Relaxed point defects in Sn2GeO6 (P21/c)

Each is one defect in a periodic cell, named by the atoms that it adds and removes. Nearby atoms may have rearranged, and its site needn't be the most stable one. Unless it was free, the lattice is the bulk crystal's, which may come from another functional.

One O vacancy (Ge16O95Sn32, charge +2), loosely relaxed in r2SCAN+rVV10:
143
Lattice="0 -9.1586 0 -12.8816 0 0.0089 -2.6857 0 -13.336" pbc="T T T"
Sn -7.566 -9.139 -13.312
Sn -7.559 -4.58 -13.303
Sn -10.674 -0.027 -13.271
O -3.496 -8.107 -13.055
O -12.193 -5.877 -12.988
O -3.513 -3.515 -13.002
O -12.203 -1.301 -12.964
Ge -4.891 -6.883 -12.569
O -13.621 -7.829 -12.49
O -9.157 -5.722 -12.53
O -13.624 -3.269 -12.485
Ge -4.913 -2.279 -12.547
O -9.132 -1.145 -12.515
O -6.272 -5.639 -12.098
O -6.284 -1.037 -12.097
Sn -15.057 -4.604 -11.887
Sn -15.059 -0.008 -11.884
O -10.702 -3.344 -11.782
O -10.704 -7.909 -11.734
O -7.906 -8.051 -11.55
O -3.66 -5.936 -11.472
O -7.892 -3.497 -11.549
O -3.676 -1.329 -11.458
Sn -12.402 -6.846 -11.16
Sn -12.411 -2.312 -11.152
Ge -9.258 -2.325 -11.063
Ge -9.26 -6.858 -11.049
O -5.166 -7.811 -10.928
O -5.179 -3.218 -10.919
O -13.842 -5.584 -10.586
O -13.84 -1.01 -10.593
O -10.793 -1.258 -10.47
Sn -6.608 -9.143 -10.354
O -10.791 -5.82 -10.415
Sn -6.584 -4.587 -10.363
O -2.363 -8.192 -10.087
O -2.368 -3.618 -10.089
O -8.094 -5.895 -9.909
O -8.087 -1.339 -9.931
O -12.579 -8.094 -9.584
Sn -3.855 -6.867 -9.646
O -12.561 -3.532 -9.556
Sn -3.861 -2.28 -9.648
O -9.496 -7.874 -9.401
O -9.499 -3.312 -9.411
O -5.284 -5.529 -9.072
O -5.311 -0.943 -9.059
Sn -10.971 -9.146 -8.943
Ge -14.084 -4.584 -8.932
Ge -14.084 -0.009 -8.943
Sn -10.953 -4.571 -8.841
O -6.82 -8.219 -8.519
O -6.78 -3.663 -8.533
O -2.569 -1.181 -8.451
O -2.557 -5.771 -8.445
O -12.641 -5.618 -8.199
O -12.64 -1.037 -8.233
Sn -8.294 -6.863 -8.11
Sn -8.238 -2.334 -8.15
O -4.183 -7.915 -7.894
O -4.185 -3.335 -7.903
O -9.732 -1.026 -7.652
O -14.179 -8.01 -7.454
O -9.724 -5.524 -7.503
O -14.202 -3.422 -7.459
Ge -5.568 -9.154 -7.439
Ge -5.547 -4.599 -7.441
O -11.14 -8.194 -7.074
O -6.957 -5.836 -6.963
O -11.163 -3.588 -7.001
O -7 -1.216 -6.948
Sn -2.881 -6.853 -6.689
Sn -12.673 -2.296 -6.656
Sn -2.906 -2.262 -6.701
Sn -12.643 -6.902 -6.646
O -8.704 -7.891 -6.315
O -4.416 -5.597 -6.291
O -8.644 -3.263 -6.343
O -4.439 -1.012 -6.285
Ge -9.952 -0.123 -6.116
Ge -9.979 -4.565 -5.885
O -1.362 -1.155 -5.855
O -5.855 -8.204 -5.802
O -1.34 -5.76 -5.814
O -5.851 -3.629 -5.812
O -11.307 -5.93 -5.388
O -11.348 -1.189 -5.428
Sn -7.27 -6.86 -5.221
Sn -7.264 -2.274 -5.224
O -2.898 -8.117 -5.109
O -2.94 -3.524 -5.126
O -12.898 -8.011 -4.857
O -12.991 -3.387 -4.889
O -8.743 -5.506 -4.803
O -8.866 -0.796 -4.762
Sn -4.627 -4.593 -4.486
Sn -4.614 -0.002 -4.48
Ge -1.526 -4.518 -4.403
Ge -1.483 -0.001 -4.384
O -10.287 -3.658 -4.251
O -6.084 -5.858 -3.91
O -6.129 -1.225 -3.902
O -3.017 -5.601 -3.751
Sn -11.706 -2.3 -3.689
O -3.008 -1.026 -3.742
Sn -11.869 -6.756 -3.616
O -7.532 -7.814 -3.411
O -7.503 -3.209 -3.417
O -13.273 -5.463 -3.204
O -13.196 -0.975 -3.247
Sn -8.953 -4.595 -2.981
O -4.789 -7.905 -2.917
O -4.784 -3.312 -2.938
Sn -8.81 -0.115 -2.859
O -1.674 -8.112 -2.759
O -1.731 -3.518 -2.751
O -10.353 -6.019 -2.47
O -10.377 -1.329 -2.437
Ge -6.3 -6.852 -2.255
Ge -6.269 -2.312 -2.262
Sn -3.168 -6.871 -2.187
Sn -3.181 -2.276 -2.167
O -11.848 -7.873 -1.925
O -11.9 -3.219 -1.871
O -7.671 -5.68 -1.781
O -7.621 -1.172 -1.68
O -4.865 -5.829 -1.554
O -4.865 -1.245 -1.557
Sn -0.557 -4.504 -1.406
Sn -0.509 -0.01 -1.447
O -9.263 -8.152 -1.219
O -9.304 -3.548 -1.248
O -1.95 -5.899 -0.857
O -6.428 -8.045 -0.813
Ge -10.659 -6.881 -0.777
O -6.397 -3.473 -0.811
Ge -10.674 -2.289 -0.763
O -1.943 -1.328 -0.848
O -3.354 -7.883 -0.383
O -3.36 -3.298 -0.365
O -12.046 -5.619 -0.347
O -12.038 -1.039 -0.304
Sn -7.995 -4.592 -0.024

One O vacancy (Ge16O95Sn32, charge +1, atomic moments summing to 0.7 μB), loosely relaxed in r2SCAN+rVV10:
143
Lattice="0 -9.1586 0 -12.8816 0 0.0089 -2.6857 0 -13.336" pbc="T T T"
Sn -7.567 -9.142 -13.314
Sn -7.566 -4.571 -13.31
Sn -10.678 -0.02 -13.314
O -3.509 -8.113 -13.041
O -12.196 -5.861 -12.962
O -3.519 -3.53 -13.021
O -12.202 -1.294 -12.963
Ge -4.895 -6.88 -12.566
Ge -4.907 -2.289 -12.556
O -13.625 -7.824 -12.467
O -9.156 -5.714 -12.528
O -13.626 -3.262 -12.477
O -9.144 -1.14 -12.525
O -6.277 -5.632 -12.101
O -6.282 -1.041 -12.099
Sn -15.063 -4.594 -11.882
Sn -15.062 -0.006 -11.88
O -10.702 -7.91 -11.75
O -10.702 -3.338 -11.779
O -7.904 -8.054 -11.552
O -7.896 -3.488 -11.55
O -3.665 -5.931 -11.467
O -3.674 -1.339 -11.461
Sn -12.406 -2.301 -11.152
Sn -12.398 -6.85 -11.149
Ge -9.263 -6.866 -11.055
Ge -9.263 -2.313 -11.065
O -5.172 -7.807 -10.926
O -5.177 -3.222 -10.923
O -13.847 -5.585 -10.583
O -13.846 -1.013 -10.588
O -10.792 -1.252 -10.455
Sn -6.607 -9.145 -10.356
O -10.787 -5.822 -10.412
Sn -6.591 -4.582 -10.363
O -2.37 -8.196 -10.082
O -2.37 -3.616 -10.085
O -8.095 -5.899 -9.914
O -8.093 -1.332 -9.928
O -12.576 -8.102 -9.58
Sn -3.858 -6.864 -9.645
O -12.561 -3.532 -9.563
Sn -3.863 -2.28 -9.647
O -9.494 -7.877 -9.405
O -9.502 -3.302 -9.411
O -5.287 -5.523 -9.074
O -5.305 -0.941 -9.067
Sn -10.966 -9.148 -8.916
Ge -14.082 -4.588 -8.933
Ge -14.084 -0.012 -8.939
Sn -10.953 -4.57 -8.842
O -6.815 -8.219 -8.526
O -6.787 -3.655 -8.538
O -2.56 -5.771 -8.446
O -2.569 -1.187 -8.448
O -12.643 -5.619 -8.206
O -12.643 -1.04 -8.227
Sn -8.291 -6.866 -8.11
Sn -8.252 -2.32 -8.139
O -4.186 -7.915 -7.898
O -4.188 -3.336 -7.904
O -9.728 -0.998 -7.604
O -14.186 -8.01 -7.46
O -9.717 -5.522 -7.516
O -14.199 -3.425 -7.463
Ge -5.555 -4.595 -7.44
Ge -5.568 0 -7.44
O -11.143 -8.182 -7.07
O -6.95 -5.833 -6.966
O -11.159 -3.582 -7.013
O -6.979 -1.227 -6.96
Sn -2.89 -6.858 -6.689
Sn -2.905 -2.275 -6.694
Sn -12.649 -6.899 -6.643
Sn -12.671 -2.3 -6.648
O -8.635 -3.286 -6.355
O -8.68 -7.884 -6.325
O -4.413 -5.591 -6.293
O -4.429 -1.013 -6.291
Ge -9.967 -0.085 -6.045
Ge -9.98 -4.568 -5.889
O -1.369 -1.164 -5.856
O -5.849 -8.202 -5.808
O -1.348 -5.762 -5.831
O -5.845 -3.625 -5.812
O -11.318 -5.901 -5.416
O -11.364 -1.209 -5.423
Sn -7.267 -6.856 -5.219
Sn -7.27 -2.275 -5.224
O -2.906 -8.121 -5.111
O -2.92 -3.539 -5.118
O -12.936 -8.014 -4.874
O -12.992 -3.397 -4.884
O -8.744 -5.505 -4.799
O -8.818 -0.863 -4.79
Sn -4.615 -4.586 -4.484
Sn -4.614 -0.002 -4.484
Ge -1.497 -4.556 -4.393
Ge -1.485 -0.003 -4.385
O -10.284 -3.656 -4.253
O -6.067 -5.853 -3.918
O -6.104 -1.24 -3.917
O -3.006 -5.615 -3.753
Sn -11.709 -2.307 -3.683
O -3.009 -1.036 -3.746
Sn -11.751 -6.85 -3.648
O -7.5 -7.806 -3.412
O -7.491 -3.223 -3.417
O -13.205 -5.521 -3.23
O -13.203 -0.98 -3.241
Sn -8.955 -4.59 -2.975
O -4.78 -7.908 -2.915
O -4.789 -3.312 -2.931
Sn -8.938 -0.015 -2.93
O -1.688 -8.127 -2.753
O -1.722 -3.553 -2.747
O -10.357 -5.976 -2.42
O -10.401 -1.345 -2.417
Ge -6.294 -6.851 -2.262
Ge -6.295 -2.28 -2.27
Sn -3.165 -6.875 -2.186
Sn -3.177 -2.291 -2.176
O -11.872 -7.851 -1.871
O -11.903 -3.233 -1.865
O -7.661 -5.673 -1.777
O -7.667 -1.108 -1.761
O -4.86 -5.826 -1.554
O -4.868 -1.245 -1.558
Sn -0.528 -4.548 -1.428
Sn -0.509 -0.007 -1.442
O -9.275 -8.12 -1.199
O -9.296 -3.539 -1.239
O -1.945 -5.908 -0.857
O -1.947 -1.332 -0.853
O -6.418 -8.034 -0.81
Ge -10.663 -6.868 -0.754
O -6.407 -3.45 -0.813
Ge -10.676 -2.289 -0.762
O -3.359 -7.881 -0.377
O -3.365 -3.298 -0.369
O -12.048 -5.62 -0.314
O -12.047 -1.045 -0.291
Sn -7.997 -4.588 -0.022

One Ge vacancy (Ge15O96Sn32, charge -4), relaxed in r2SCAN+rVV10:
143
Lattice="0 -9.1586 0 -12.8816 0 0.0089 -2.6857 0 -13.336" pbc="T T T"
Sn -7.573 -9.136 -13.314
Sn -7.59 -4.562 -13.306
O -3.514 -3.518 -13.051
O -3.521 -8.107 -13.032
O -12.205 -5.869 -12.953
O -12.161 -1.316 -13.009
Ge -4.889 -6.869 -12.562
O -9.134 -1.143 -12.567
O -13.586 -7.853 -12.513
O -9.158 -5.71 -12.539
O -13.578 -3.307 -12.517
Ge -4.902 -2.287 -12.549
O -6.312 -5.618 -12.116
O -6.303 -1.041 -12.106
Sn -15.057 -4.581 -11.884
Sn -15.039 -9.155 -11.771
O -10.688 -7.872 -11.833
O -10.704 -3.31 -11.792
O -7.927 -8.057 -11.56
O -3.751 -5.833 -11.495
O -7.921 -3.479 -11.547
O -3.719 -1.333 -11.481
Sn -12.426 -6.904 -11.102
Ge -9.289 -2.281 -11.061
Sn -12.416 -2.244 -11.111
Ge -9.298 -6.876 -11.039
O -5.242 -7.762 -10.939
O -5.189 -3.214 -10.916
O -13.878 -1.103 -10.684
O -13.877 -5.608 -10.606
O -10.765 -5.781 -10.456
O -10.744 -1.19 -10.515
Sn -6.621 -9.133 -10.357
Sn -6.6 -4.577 -10.36
O -2.42 -8.039 -10.22
O -2.396 -3.646 -10.102
O -8.094 -5.911 -9.921
O -8.086 -1.341 -9.934
Sn -3.83 -6.869 -9.665
O -12.561 -3.638 -9.671
Sn -3.832 -2.25 -9.635
O -12.427 -7.967 -9.507
O -9.497 -7.903 -9.411
O -9.536 -3.273 -9.396
O -5.319 -5.556 -9.09
O -5.36 -0.95 -9.087
Ge -14.087 -4.595 -8.945
Sn -10.97 -4.575 -8.839
Sn -11.047 -0.007 -8.845
O -6.828 -8.232 -8.521
O -6.849 -3.674 -8.534
O -2.6 -5.716 -8.441
O -2.704 -1.236 -8.423
O -12.357 -1.358 -8.323
O -12.648 -5.576 -8.182
Sn -8.308 -6.9 -8.117
Sn -8.296 -2.286 -8.114
O -4.244 -7.883 -7.886
O -4.26 -3.39 -7.894
O -9.711 -5.543 -7.527
Ge -5.566 -4.622 -7.452
O -14.176 -3.45 -7.46
O -9.643 -0.892 -7.524
Ge -5.542 -0.014 -7.451
O -14.208 -7.954 -7.292
O -11.143 -8.167 -6.986
O -6.951 -5.845 -6.974
O -11.138 -3.61 -6.989
O -6.931 -1.269 -6.967
Sn -2.888 -2.26 -6.765
Sn -12.699 -6.914 -6.661
Sn -2.849 -6.878 -6.706
Sn -12.659 -2.269 -6.67
O -8.62 -3.328 -6.353
O -8.613 -7.886 -6.336
O -4.411 -5.626 -6.277
O -4.442 -1.02 -6.26
Ge -9.986 -9.151 -5.898
Ge -10.006 -4.587 -5.889
O -5.862 -8.217 -5.793
O -1.369 -5.687 -5.788
O -5.873 -3.663 -5.795
O -1.365 -1.176 -5.808
O -11.368 -5.853 -5.424
O -11.339 -1.252 -5.402
Sn -7.261 -6.856 -5.222
Sn -7.268 -2.288 -5.23
O -2.928 -3.494 -5.119
O -2.941 -8.087 -5.034
O -12.979 -3.368 -4.872
O -12.982 -7.975 -4.811
O -8.751 -5.518 -4.788
O -8.738 -0.936 -4.787
Sn -4.594 -4.577 -4.508
Sn -4.609 -0.005 -4.485
Ge -1.481 -9.138 -4.389
Ge -1.475 -4.525 -4.398
O -10.252 -8.22 -4.239
O -10.274 -3.658 -4.239
O -6.053 -5.85 -3.919
O -6.059 -1.286 -3.921
Sn -11.703 -6.877 -3.678
O -3.009 -5.573 -3.705
Sn -11.704 -2.288 -3.681
O -3.01 -1.03 -3.718
O -7.462 -7.826 -3.414
O -7.467 -3.255 -3.418
O -13.181 -5.519 -3.228
O -13.2 -0.966 -3.211
Sn -8.958 -4.59 -2.969
Sn -8.955 -0.012 -2.973
O -4.784 -7.914 -2.903
O -4.775 -3.338 -2.912
O -1.71 -8.146 -2.709
O -1.701 -3.539 -2.736
O -10.382 -5.939 -2.397
O -10.381 -1.361 -2.403
Ge -6.295 -6.854 -2.273
Ge -6.295 -2.283 -2.279
Sn -3.168 -6.875 -2.19
Sn -3.17 -2.293 -2.175
O -11.883 -7.817 -1.861
O -11.89 -3.238 -1.868
O -7.66 -5.68 -1.778
O -7.648 -1.097 -1.793
O -4.865 -1.25 -1.555
O -4.868 -5.828 -1.549
Sn -0.493 -9.152 -1.408
Sn -0.502 -4.571 -1.441
O -9.26 -8.11 -1.248
O -9.273 -3.538 -1.249
O -1.962 -5.892 -0.864
O -6.41 -8.03 -0.823
O -6.42 -3.452 -0.822
O -1.963 -1.322 -0.848
Ge -10.662 -6.874 -0.749
Ge -10.681 -2.28 -0.746
O -3.378 -7.864 -0.375
O -3.379 -3.293 -0.365
O -12.061 -5.634 -0.299
O -12.051 -1.042 -0.281
Sn -8.02 -4.593 0.003
Sn -7.997 -0.019 -0.01

One Ge vacancy (Ge15O96Sn32, charge -3, atomic moments summing to 0.8 μB), loosely relaxed in r2SCAN+rVV10:
143
Lattice="0 -9.1586 0 -12.8816 0 0.0089 -2.6857 0 -13.336" pbc="T T T"
Sn -7.57 -9.138 -13.315
Sn -7.588 -4.564 -13.308
O -3.522 -8.11 -13.025
O -12.209 -5.867 -12.951
O -3.517 -3.526 -13.046
O -12.172 -1.307 -12.993
Ge -4.894 -6.869 -12.562
Ge -4.905 -2.291 -12.559
O -9.133 -1.143 -12.563
O -13.6 -7.848 -12.5
O -9.156 -5.712 -12.536
O -13.585 -3.296 -12.504
O -6.305 -5.619 -12.113
O -6.297 -1.042 -12.106
Sn -15.053 -4.583 -11.886
O -10.691 -7.877 -11.826
O -10.702 -3.312 -11.789
Sn -15.047 -0.001 -11.79
O -7.921 -8.059 -11.557
O -3.733 -5.855 -11.487
O -7.92 -3.481 -11.547
O -3.717 -1.338 -11.479
Sn -12.42 -6.896 -11.107
Ge -9.286 -2.283 -11.061
Sn -12.408 -2.248 -11.107
Ge -9.294 -6.88 -11.041
O -5.232 -7.768 -10.933
O -5.199 -3.224 -10.928
O -13.894 -1.108 -10.671
O -13.887 -5.617 -10.599
O -10.767 -5.785 -10.451
O -10.747 -1.191 -10.506
Sn -6.616 -9.14 -10.359
Sn -6.608 -4.58 -10.358
O -2.419 -8.07 -10.184
O -2.4 -3.646 -10.095
O -8.096 -5.912 -9.917
O -8.078 -1.343 -9.931
Sn -3.844 -6.864 -9.657
O -12.564 -3.638 -9.664
Sn -3.86 -2.281 -9.658
O -12.437 -7.964 -9.5
O -9.498 -7.902 -9.409
O -9.533 -3.272 -9.396
O -5.311 -5.54 -9.084
O -5.323 -0.939 -9.08
Ge -14.086 -4.597 -8.951
Sn -10.965 -4.576 -8.841
Sn -11.039 -0.005 -8.843
O -6.822 -8.231 -8.526
O -6.838 -3.662 -8.535
O -2.651 -1.246 -8.459
O -2.588 -5.731 -8.435
O -12.387 -1.335 -8.323
O -12.655 -5.575 -8.178
Sn -8.309 -6.9 -8.115
Sn -8.298 -2.283 -8.113
O -4.229 -7.891 -7.884
O -4.243 -3.37 -7.895
O -9.715 -5.544 -7.523
O -14.192 -3.424 -7.48
O -9.652 -0.896 -7.521
Ge -5.572 -4.609 -7.449
Ge -5.558 -0.004 -7.445
O -14.21 -7.948 -7.334
O -11.148 -8.169 -6.987
O -6.952 -5.843 -6.974
O -11.14 -3.608 -6.995
O -6.928 -1.267 -6.966
Sn -12.677 -6.898 -6.656
Sn -2.874 -6.859 -6.692
Sn -12.648 -2.266 -6.666
Sn -2.889 -2.269 -6.736
O -8.618 -3.327 -6.355
O -8.612 -7.89 -6.337
O -4.419 -5.609 -6.28
O -4.418 -1.004 -6.284
Ge -9.984 -9.151 -5.894
Ge -10.003 -4.584 -5.888
O -5.855 -8.214 -5.794
O -1.369 -5.693 -5.81
O -5.863 -3.649 -5.799
O -1.366 -1.151 -5.836
O -11.368 -5.846 -5.418
O -11.342 -1.248 -5.401
Sn -7.266 -6.855 -5.219
Sn -7.273 -2.288 -5.224
O -2.929 -8.094 -5.056
O -2.926 -3.506 -5.115
O -12.991 -3.364 -4.878
O -12.996 -7.969 -4.833
O -8.753 -5.516 -4.786
O -8.741 -0.936 -4.784
Sn -4.602 -4.577 -4.498
Sn -4.609 -0.005 -4.484
Ge -1.48 -9.144 -4.379
Ge -1.475 -4.535 -4.397
O -10.258 -8.222 -4.239
O -10.275 -3.656 -4.24
O -6.057 -5.851 -3.919
O -6.054 -1.288 -3.926
Sn -11.701 -6.878 -3.678
O -3.008 -5.586 -3.722
Sn -11.703 -2.294 -3.682
O -3.007 -1.036 -3.733
O -7.463 -7.828 -3.413
O -7.467 -3.255 -3.416
O -13.182 -5.523 -3.236
O -13.196 -0.965 -3.217
Sn -8.96 -4.59 -2.965
Sn -8.958 -0.01 -2.968
O -4.779 -7.912 -2.909
O -4.774 -3.338 -2.91
O -1.712 -8.148 -2.713
O -1.706 -3.545 -2.739
O -10.385 -5.94 -2.396
O -10.386 -1.36 -2.401
Ge -6.297 -6.855 -2.272
Ge -6.295 -2.283 -2.276
Sn -3.168 -6.873 -2.187
Sn -3.17 -2.293 -2.176
O -11.889 -7.817 -1.861
O -11.895 -3.237 -1.865
O -7.662 -5.681 -1.776
O -7.651 -1.098 -1.79
O -4.867 -5.828 -1.552
O -4.864 -1.247 -1.559
Sn -0.493 -9.153 -1.41
Sn -0.503 -4.572 -1.445
O -9.267 -8.111 -1.241
O -9.277 -3.537 -1.243
O -1.955 -5.897 -0.864
O -1.958 -1.325 -0.853
O -6.409 -8.032 -0.821
O -6.419 -3.452 -0.818
Ge -10.663 -6.873 -0.748
Ge -10.677 -2.281 -0.746
O -3.374 -7.867 -0.374
O -3.378 -3.296 -0.369
O -12.061 -5.632 -0.3
O -12.052 -1.044 -0.279
Sn -8.019 -4.595 0.004
Sn -7.998 -0.02 -0.009

One Sn vacancy (Ge16O96Sn31, charge -4), loosely relaxed in r2SCAN+rVV10:
143
Lattice="0 -9.1586 0 -12.8816 0 0.0089 -2.6857 0 -13.336" pbc="T T T"
Sn -7.601 -9.137 -13.301
Sn -7.57 -4.573 -13.308
O -3.523 -3.549 -13.051
O -3.551 -7.942 -13.046
O -12.171 -5.852 -12.979
O -12.137 -1.352 -12.999
O -13.566 -7.89 -12.579
Ge -4.877 -6.871 -12.574
O -9.169 -5.71 -12.527
O -13.558 -3.33 -12.489
Ge -4.871 -2.26 -12.527
O -9.179 -1.137 -12.533
O -6.313 -5.634 -12.104
O -6.356 -1.046 -12.093
Sn -15.059 -4.581 -11.89
O -10.705 -7.929 -11.779
O -10.72 -3.33 -11.744
O -7.944 -8.058 -11.531
O -7.925 -3.492 -11.537
O -3.743 -1.293 -11.514
O -3.731 -5.825 -11.441
Sn -12.501 -6.958 -11.205
Ge -9.313 -6.876 -11.051
Ge -9.292 -2.303 -11.055
Sn -12.478 -2.222 -11.145
O -5.241 -7.735 -10.899
O -5.195 -3.231 -10.899
O -13.838 -5.577 -10.588
O -13.885 -1.066 -10.509
Sn -6.588 -9.144 -10.366
O -10.84 -5.865 -10.432
Sn -6.57 -4.592 -10.361
O -10.786 -1.249 -10.407
O -2.361 -3.618 -10.085
O -2.293 -8.087 -10.04
O -8.116 -5.89 -9.918
O -8.103 -1.325 -9.916
Sn -3.79 -6.897 -9.696
Sn -3.772 -2.168 -9.745
O -12.553 -3.538 -9.563
O -12.521 -8.089 -9.542
O -9.511 -7.874 -9.385
O -9.511 -3.307 -9.39
Ge -14.108 -9.151 -9.07
O -5.277 -5.553 -9.067
O -5.302 -0.932 -9.066
Ge -14.076 -4.585 -8.946
Sn -10.97 -4.594 -8.874
Sn -10.96 -0.004 -8.839
O -6.829 -8.234 -8.526
O -6.813 -3.671 -8.531
O -2.572 -5.721 -8.418
O -2.586 -1.147 -8.412
O -12.651 -5.612 -8.181
O -12.629 -1.007 -8.16
Sn -8.28 -6.863 -8.12
Sn -8.276 -2.305 -8.126
O -4.216 -7.901 -7.887
O -4.191 -3.297 -7.949
O -9.728 -5.536 -7.524
Ge -5.517 -4.583 -7.474
O -14.188 -3.41 -7.465
O -9.706 -0.958 -7.515
O -14.179 -8.013 -7.441
Ge -5.562 -0.004 -7.449
O -11.127 -8.145 -7.016
O -6.934 -5.829 -6.969
O -11.154 -3.579 -7.034
O -6.94 -1.264 -6.972
Sn -2.88 -6.882 -6.709
Sn -2.899 -2.271 -6.721
Sn -12.672 -6.907 -6.63
Sn -12.667 -2.288 -6.635
O -8.609 -7.899 -6.367
O -8.613 -3.333 -6.37
O -4.394 -5.587 -6.298
O -4.418 -1.008 -6.286
Ge -9.985 -9.153 -5.895
Ge -10.011 -4.573 -5.897
O -5.848 -8.211 -5.806
O -1.369 -5.746 -5.841
O -5.821 -3.624 -5.824
O -1.377 -1.177 -5.798
O -11.376 -5.843 -5.416
O -11.361 -1.25 -5.416
Sn -7.271 -6.855 -5.229
Sn -7.265 -2.3 -5.232
O -2.904 -8.116 -5.082
O -2.916 -3.537 -5.128
O -12.993 -7.989 -4.854
O -12.991 -3.407 -4.882
O -8.759 -5.515 -4.802
O -8.73 -0.934 -4.82
Sn -4.6 -4.582 -4.49
Sn -4.602 -0.003 -4.486
Ge -1.486 -4.57 -4.391
O -10.253 -8.225 -4.267
O -10.272 -3.639 -4.278
Ge -1.466 -0.007 -4.296
O -6.059 -5.848 -3.941
O -6.051 -1.291 -3.942
Sn -11.71 -6.901 -3.662
O -3.01 -5.62 -3.749
Sn -11.728 -2.29 -3.664
O -3.019 -1.048 -3.727
O -7.451 -7.834 -3.436
O -7.459 -3.266 -3.43
O -13.216 -5.564 -3.246
O -13.186 -0.964 -3.167
Sn -8.983 -4.587 -2.972
Sn -8.946 -0.027 -2.991
O -4.781 -7.903 -2.927
O -4.762 -3.328 -2.914
O -1.714 -3.552 -2.753
O -1.69 -8.178 -2.67
O -10.327 -1.412 -2.464
O -10.38 -5.958 -2.411
Ge -6.301 -6.848 -2.276
Ge -6.287 -2.287 -2.28
Sn -3.151 -6.899 -2.177
Sn -3.157 -2.283 -2.139
O -11.867 -7.841 -1.876
O -11.832 -3.36 -1.94
O -7.653 -5.664 -1.797
O -7.632 -1.101 -1.804
O -4.876 -5.817 -1.574
O -4.876 -1.241 -1.558
Sn -0.509 -4.58 -1.446
O -9.23 -8.113 -1.297
O -9.26 -3.528 -1.257
Sn -0.421 -9.148 -1.18
O -2.043 -5.806 -0.879
O -6.428 -8.023 -0.82
O -6.409 -3.448 -0.81
Ge -10.694 -2.295 -0.77
O -1.98 -1.304 -0.827
Ge -10.678 -6.902 -0.738
O -3.444 -7.841 -0.366
O -12.03 -1.215 -0.357
O -12.053 -5.616 -0.307
O -3.389 -3.274 -0.342
Sn -8.015 -4.568 -0.001
Sn -8.03 -0.012 -0.027
